Relaxed structures from a DFT study of interstitial F in amorphous In-Ga-Zn oxide (In:Ga:Zn = 10:1:1)

They can include metastable forms and reference structures, such as a clean host or a free molecule. Learned potentials proposed many of the starting structures, and made any amorphous part.

A periodic cell (FGa6In60O105Zn6, charge -1), relaxed in r2SCAN:
178
Lattice="13.3122 0 0 0 13.3122 0 0 0 13.3122" pbc="T T T"
In 12.075 8.822 0.23
In 2.235 2.75 0.407
Zn 7.157 5.936 0.402
O 2.963 0.713 0.606
O 9.998 8.157 0.693
In 10.018 3.685 0.819
Zn 4.775 10.913 0.833
O 6.459 4.076 0.873
O 9.097 5.585 0.897
O 5.823 9.264 0.936
O 1.205 11.711 0.905
In 7.485 12.448 0.944
O 3.681 4.124 1.036
In 8.01 8.844 0.96
O 6.294 0.901 1.11
O 11.016 1.753 1.114
In 2.758 6.124 1.068
O 3.371 8.134 1.11
Zn 12.959 1.982 1.217
In 12.41 12.223 1.214
Ga 7.33 2.479 1.355
In 1.943 9.742 1.427
O 11.839 4.696 1.532
O 8.285 10.689 1.701
O 12.006 10.312 1.767
O 12.469 7.509 1.863
In 10.695 6.554 1.985
O 0.224 0.39 2.175
O 7.129 7.291 2.242
O 3.489 11.068 2.18
O 1.271 2.838 2.284
O 8.868 2.875 2.495
In 5.062 7.992 2.479
In 2.267 12.901 2.522
In 5.307 4.339 2.693
O 1.44 5.8 2.692
O 4.2 6.155 2.89
O 8.21 13.222 2.862
In 9.992 1.117 2.992
O 11.155 12.687 3.045
O 6.374 2.538 3.113
O 5.981 11.802 3.11
In 13.169 4.168 3.19
O 1.451 9.15 3.367
In 5.927 0.55 3.513
O 3.828 0.644 3.549
In 0.287 7.476 3.581
Ga 7.86 6.455 3.701
In 11.442 10.497 3.744
In 8.002 11.238 3.703
O 9.682 6.373 3.764
O 11.858 2.458 3.913
Ga 2.748 5.387 4.042
In 2.558 2.389 4.139
O 6.922 4.937 4.105
In 12.756 0.412 4.225
O 3.907 3.931 4.168
In 4.409 10.921 4.185
O 4.674 8.881 4.277
O 9.57 9.929 4.324
O 12.505 5.835 4.441
O 2.404 11.578 4.506
O 1.433 0.728 4.557
In 7.863 2.969 4.626
O 1.324 4.051 4.78
O 12.405 8.881 4.84
O 12.798 11.651 4.934
O 9.414 1.409 5.028
O 2.242 6.688 5.23
In 0.997 10.138 5.211
O 7.413 7.257 5.313
O 7.142 10.341 5.347
O 6.658 1.016 5.471
In 10.686 5.668 5.486
O 9.471 4 5.838
In 2.864 13.14 5.846
In 3.902 7.925 5.946
In 8.613 8.842 5.856
In 11.169 2.512 5.989
O 3.381 1.811 6.185
In 0.627 5.455 6.217
O 4.616 11.74 6.189
O 12.316 0.769 6.272
In 6.599 5.612 6.331
O 6.894 3.549 6.516
O 2.482 9.354 6.549
In 8.741 0.228 6.627
O 10.131 7.382 6.621
O 4.693 6.18 6.683
O 12.03 4.416 6.755
In 5.39 2.113 6.89
In 11.912 8.597 6.94
O 0.215 7.325 7.048
O 10.203 11.967 6.994
In 12.322 12.097 7.037
O 0.041 10.207 7.233
In 6.42 10.576 7.268
Zn 2.392 2.798 7.564
O 4.941 9.084 7.586
O 10.015 1.766 7.686
O 2.129 12.419 7.706
O 1.516 4.492 7.819
O 8.134 9.353 7.836
In 3.532 10.847 7.816
In 8.622 3.417 7.914
Zn 3.436 5.282 7.917
O 7.606 12.249 7.868
F 7.513 1.458 7.972
O 4.279 3.568 8.097
O 7.89 5.532 8.073
In 1.405 8.528 8.24
In 9.663 6.527 8.617
In 9.481 10.806 8.615
O 5.088 1.081 8.709
O 11.112 9.484 8.686
In 12.36 4.579 8.895
O 11.709 6.617 8.948
O 2.812 6.862 8.862
O 5.302 11.541 9.049
Ga 6.372 13.151 8.982
O 12.63 12.832 9.057
O 10.169 4.403 9.178
In 11.162 1.095 9.301
O 2.227 1.881 9.269
O 12.621 2.564 9.435
O 2.87 9.712 9.44
In 4.452 8.118 9.489
In 1.432 13.214 9.492
O 6.314 7.191 9.703
O 7.803 3.259 9.91
In 4.204 2.55 10.016
In 6.826 5.207 10.009
O 10.2 12.445 10.081
O 0.593 8.139 10.191
In 11.734 8.206 10.345
O 9.473 7.671 10.363
O 8.28 10.551 10.406
O 7.22 0.075 10.615
O 4.941 4.611 10.563
O 0.324 4.833 10.61
In 7.56 8.619 10.582
In 0.917 2.711 10.841
In 1.764 6.361 10.77
O 9.997 1.91 10.868
Ga 9.538 3.801 10.864
O 0.988 11.407 10.884
In 12.159 11.683 10.918
Ga 8.587 12.218 11.049
O 5.561 9.334 11.058
In 4.806 11.274 11.094
Zn 7.442 1.936 11.319
O 3.725 13.072 11.261
O 0.887 0.678 11.378
O 3.241 7.757 11.362
In 1.809 9.495 11.39
O 8.339 5.198 11.493
O 2.916 3.122 11.739
O 11.651 9.828 11.673
O 5.541 2.245 11.812
O 10.788 4.284 12.218
O 11.757 6.967 12.223
In 9.625 6.664 12.316
O 3.351 10.555 12.539
In 1.992 12.573 12.471
In 4.87 4.223 12.588
O 7.649 7.732 12.556
O 11.835 12.851 12.647
In 10.256 0.925 12.661
In 12.758 5.071 12.72
In 4.783 8.2 12.694
O 1.457 5.808 12.817
O 8.921 12.639 12.785
In 4.845 0.621 12.889
O 5.824 11.99 12.933
O 0.238 3.027 12.965
O 8.484 2.295 13.11
O 0.827 9.009 13.165
O 5.218 6.252 13.265

A periodic cell (FGa6In60O105Zn6, charge -1), relaxed in HSE06:
178
Lattice="13.3122 0 0 0 13.3122 0 0 0 13.3122" pbc="T T T"
In 12.058 8.838 0.237
In 2.244 2.744 0.419
Zn 7.157 5.925 0.415
O 2.973 0.71 0.559
O 9.978 8.164 0.706
In 10.024 3.665 0.831
Zn 4.769 10.866 0.779
O 6.444 4.073 0.851
O 9.108 5.57 0.869
O 5.797 9.211 0.916
O 1.215 11.706 0.871
In 7.494 12.46 0.936
O 3.655 4.152 1.01
In 7.99 8.824 0.975
O 6.285 0.886 1.091
O 11.033 1.736 1.132
In 2.708 6.12 1.07
O 3.353 8.108 1.091
In 12.439 12.238 1.249
Zn 12.968 1.975 1.261
Ga 7.327 2.474 1.338
In 1.939 9.722 1.417
O 11.829 4.696 1.545
O 8.153 10.665 1.728
O 11.99 10.335 1.776
O 12.425 7.521 1.853
In 10.671 6.543 1.967
O 0.295 0.362 2.248
O 3.499 11.031 2.153
O 1.23 2.854 2.285
O 7.114 7.271 2.253
In 2.298 12.851 2.429
O 8.863 2.847 2.488
In 5.038 7.98 2.468
In 5.282 4.34 2.682
O 1.416 5.846 2.705
O 8.245 13.194 2.827
O 4.189 6.15 2.873
In 9.976 1.116 3.033
O 6.349 2.558 3.033
O 11.188 12.718 3.055
In 13.138 4.19 3.198
O 5.922 11.893 3.186
O 1.423 9.152 3.354
In 5.774 0.625 3.471
O 3.679 0.705 3.482
In 0.229 7.502 3.557
O 9.669 6.337 3.743
Ga 7.846 6.41 3.701
In 7.94 11.275 3.716
In 11.428 10.524 3.752
O 11.835 2.451 3.929
Ga 2.729 5.396 4.033
O 3.845 3.913 4.107
O 6.891 4.912 4.123
In 2.471 2.395 4.174
O 4.636 8.891 4.249
In 4.373 10.93 4.19
In 12.761 0.399 4.261
O 12.479 5.862 4.442
O 9.556 10.01 4.35
O 2.371 11.652 4.457
In 7.758 2.912 4.673
O 1.286 4.096 4.76
O 12.393 8.898 4.829
O 1.311 0.882 4.877
O 12.801 11.636 4.946
O 9.335 1.368 5.077
In 1.009 10.154 5.189
O 2.297 6.657 5.279
O 7.458 7.237 5.312
O 7.106 10.308 5.325
O 6.447 1.214 5.357
In 10.658 5.653 5.479
O 9.464 3.972 5.842
In 8.618 8.852 5.83
In 3.918 7.94 5.941
In 2.826 13.165 5.874
In 11.153 2.526 5.981
O 3.383 1.824 6.205
In 0.613 5.478 6.203
O 4.564 11.756 6.17
O 12.123 0.692 6.256
In 6.631 5.646 6.377
O 2.494 9.37 6.525
O 6.891 3.607 6.582
O 10.152 7.372 6.618
O 12.022 4.418 6.739
O 4.74 6.239 6.727
In 8.985 0.184 6.755
In 5.353 2.186 6.89
In 11.927 8.588 6.914
O 0.225 7.336 7.048
O 10.265 11.858 7.071
In 12.359 12.069 7.061
O 0.058 10.193 7.22
In 6.448 10.589 7.256
Zn 2.368 2.8 7.582
O 4.955 9.114 7.585
O 10.084 1.785 7.747
O 2.145 12.411 7.734
F 7.587 1.461 7.838
O 1.474 4.501 7.802
O 8.155 9.373 7.794
In 3.55 10.85 7.811
O 7.622 12.273 7.81
In 8.645 3.419 7.919
Zn 3.411 5.313 7.88
O 4.229 3.598 8.108
O 7.938 5.551 8.104
In 1.418 8.541 8.226
In 9.718 6.509 8.631
O 5.182 1.156 8.719
O 11.152 9.413 8.684
In 9.532 10.71 8.669
In 12.411 4.561 8.875
O 2.808 6.877 8.865
Ga 6.412 13.169 8.944
O 11.745 6.58 8.983
O 5.329 11.568 9.031
O 12.653 12.831 9.068
O 10.215 4.379 9.173
In 11.238 1.108 9.342
O 2.256 1.873 9.29
O 12.687 2.565 9.438
O 2.879 9.71 9.421
In 4.457 8.115 9.472
In 1.442 13.221 9.495
O 6.309 7.184 9.721
O 7.859 3.246 9.914
In 4.226 2.573 10.012
In 6.88 5.209 10.021
O 10.239 12.395 10.096
O 0.607 8.152 10.181
O 9.475 7.678 10.348
In 11.761 8.181 10.356
O 8.284 10.529 10.405
O 7.277 0.072 10.57
O 5.021 4.575 10.57
O 0.352 4.825 10.611
In 7.554 8.602 10.598
In 1.743 6.381 10.769
O 10.069 1.883 10.894
In 0.955 2.708 10.86
Ga 9.593 3.781 10.858
O 0.986 11.397 10.887
In 12.175 11.679 10.959
Ga 8.615 12.203 11.036
O 5.554 9.323 11.053
In 4.824 11.264 11.07
O 3.737 13.04 11.248
Zn 7.444 1.929 11.307
O 3.231 7.757 11.348
O 0.901 0.668 11.37
In 1.813 9.495 11.385
O 8.41 5.201 11.457
O 2.939 3.126 11.746
O 11.66 9.812 11.668
O 5.543 2.223 11.809
O 10.821 4.225 12.242
O 11.738 6.955 12.23
In 9.621 6.686 12.311
In 2.006 12.56 12.439
O 3.355 10.551 12.509
In 4.874 4.215 12.584
O 7.672 7.737 12.556
In 10.263 0.909 12.691
In 12.754 5.047 12.706
In 4.77 8.165 12.673
O 11.843 12.835 12.686
O 1.419 5.838 12.815
O 8.923 12.628 12.777
In 4.853 0.602 12.86
O 5.829 11.981 12.918
O 0.27 3.013 12.973
O 8.493 2.279 13.107
O 5.244 6.241 13.221
O 0.811 9.032 13.16

A periodic cell (Ga6In60O105Zn6), relaxed in r2SCAN:
177
Lattice="13.3122 0 0 0 13.3122 0 0 0 13.3122" pbc="T T T"
In 12.062 8.821 0.221
In 2.239 2.75 0.408
Zn 7.139 5.948 0.483
O 2.971 0.71 0.606
O 9.98 8.157 0.683
In 10.018 3.677 0.806
Zn 4.787 10.906 0.849
O 6.454 4.072 0.915
O 9.088 5.575 0.856
In 7.999 8.843 0.936
O 5.816 9.246 0.931
O 1.211 11.712 0.891
In 7.49 12.471 0.936
O 6.285 0.909 1.132
O 11.026 1.745 1.113
O 3.679 4.122 1.051
In 2.745 6.116 1.083
O 3.368 8.121 1.109
Zn 12.97 1.965 1.235
In 12.422 12.219 1.217
Ga 7.33 2.474 1.364
In 1.937 9.734 1.416
O 11.828 4.692 1.533
O 8.257 10.692 1.675
O 12.45 7.496 1.838
O 12.02 10.305 1.769
In 10.672 6.548 1.964
O 0.24 0.373 2.211
O 7.123 7.279 2.243
O 3.487 11.053 2.179
O 1.27 2.837 2.292
O 8.863 2.878 2.489
In 5.047 7.987 2.483
In 2.277 12.888 2.501
In 5.296 4.322 2.722
O 1.441 5.81 2.718
O 4.202 6.145 2.914
O 8.198 13.219 2.874
In 9.991 1.11 2.96
O 11.149 12.679 3.039
O 5.965 11.802 3.142
O 6.376 2.522 3.168
In 13.16 4.169 3.19
O 1.462 9.134 3.365
In 5.934 0.537 3.556
O 3.813 0.628 3.597
In 0.258 7.488 3.551
O 9.67 6.339 3.748
Ga 7.852 6.476 3.723
In 11.417 10.498 3.735
In 7.996 11.216 3.675
O 11.856 2.453 3.911
In 2.526 2.386 4.142
Ga 2.753 5.384 4.063
In 12.735 0.409 4.247
O 3.904 3.91 4.199
O 6.918 4.947 4.154
In 4.378 10.92 4.188
O 4.713 8.889 4.289
O 9.546 9.876 4.278
O 12.502 5.848 4.436
O 2.372 11.591 4.488
In 7.888 2.99 4.62
O 1.381 0.774 4.657
O 1.315 4.057 4.783
O 12.395 8.889 4.824
O 12.771 11.652 4.945
O 9.418 1.415 4.988
In 0.983 10.134 5.2
O 2.292 6.652 5.296
O 7.415 7.293 5.325
O 7.208 10.461 5.413
In 10.683 5.689 5.477
O 6.707 1.009 5.565
O 9.463 4.009 5.828
In 2.842 13.139 5.842
In 8.601 8.886 5.891
In 11.123 2.516 5.969
In 3.929 7.933 5.957
O 3.352 1.809 6.213
In 0.612 5.466 6.197
O 4.593 11.746 6.192
O 12.189 0.757 6.302
In 6.617 5.625 6.342
In 8.723 0.155 6.508
O 2.476 9.344 6.536
O 6.917 3.517 6.566
O 10.122 7.396 6.627
O 11.998 4.401 6.725
O 4.729 6.204 6.734
In 5.321 2.187 6.833
In 11.905 8.606 6.923
O 0.197 7.326 7.031
O 10.154 11.9 6.96
In 12.282 12.066 7.035
O 0.039 10.203 7.226
In 6.406 10.664 7.294
Zn 2.331 2.81 7.583
O 4.949 9.124 7.595
O 9.767 1.676 7.695
O 2.13 12.422 7.71
O 1.409 4.485 7.847
In 3.499 10.829 7.806
In 8.65 3.484 7.894
Zn 3.399 5.307 7.9
O 8.095 9.417 7.867
O 7.571 12.426 7.896
O 4.202 3.594 8.077
O 7.919 5.56 8.061
In 1.395 8.51 8.234
In 9.705 6.517 8.626
O 5.425 1.32 8.729
O 11.117 9.47 8.684
In 9.5 10.796 8.654
In 12.436 4.558 8.856
O 2.793 6.858 8.86
O 11.739 6.589 8.963
O 12.598 12.819 9.04
O 10.213 4.366 9.14
O 5.268 11.591 9.065
Ga 6.335 13.139 9.091
In 11.113 1.081 9.248
O 2.263 1.858 9.277
O 12.61 2.522 9.402
O 2.862 9.696 9.435
In 4.449 8.107 9.477
In 1.398 13.208 9.477
O 6.308 7.176 9.696
O 7.778 3.204 9.817
In 4.222 2.6 10.017
In 6.838 5.191 9.989
O 10.195 12.43 10.081
O 0.595 8.125 10.192
O 9.474 7.683 10.347
In 11.745 8.192 10.348
O 8.252 10.563 10.414
O 4.957 4.617 10.568
O 0.335 4.8 10.62
In 7.552 8.616 10.557
O 7.227 0.076 10.684
O 9.977 1.886 10.844
In 0.915 2.691 10.845
Ga 9.596 3.777 10.829
In 1.758 6.349 10.785
O 0.99 11.403 10.87
In 12.165 11.681 10.926
O 5.553 9.326 11.048
In 4.798 11.255 11.123
Ga 8.599 12.212 11.08
Zn 7.455 1.965 11.32
O 3.756 13.077 11.255
O 0.886 0.664 11.367
O 8.401 5.16 11.402
O 3.243 7.744 11.357
In 1.805 9.487 11.384
O 2.922 3.128 11.74
O 11.643 9.824 11.665
O 5.554 2.264 11.826
O 10.819 4.219 12.21
O 11.736 6.948 12.219
In 9.601 6.664 12.295
O 7.636 7.714 12.536
O 3.336 10.556 12.543
In 2.006 12.568 12.455
In 10.279 0.932 12.65
In 4.875 4.226 12.603
O 11.852 12.854 12.649
In 12.753 5.053 12.722
In 4.786 8.178 12.687
O 1.446 5.8 12.83
O 8.957 12.635 12.808
In 4.856 0.63 12.888
O 5.823 11.99 12.95
O 0.246 3.003 12.974
O 8.485 2.287 13.114
O 0.817 9.005 13.156
O 5.224 6.241 13.283
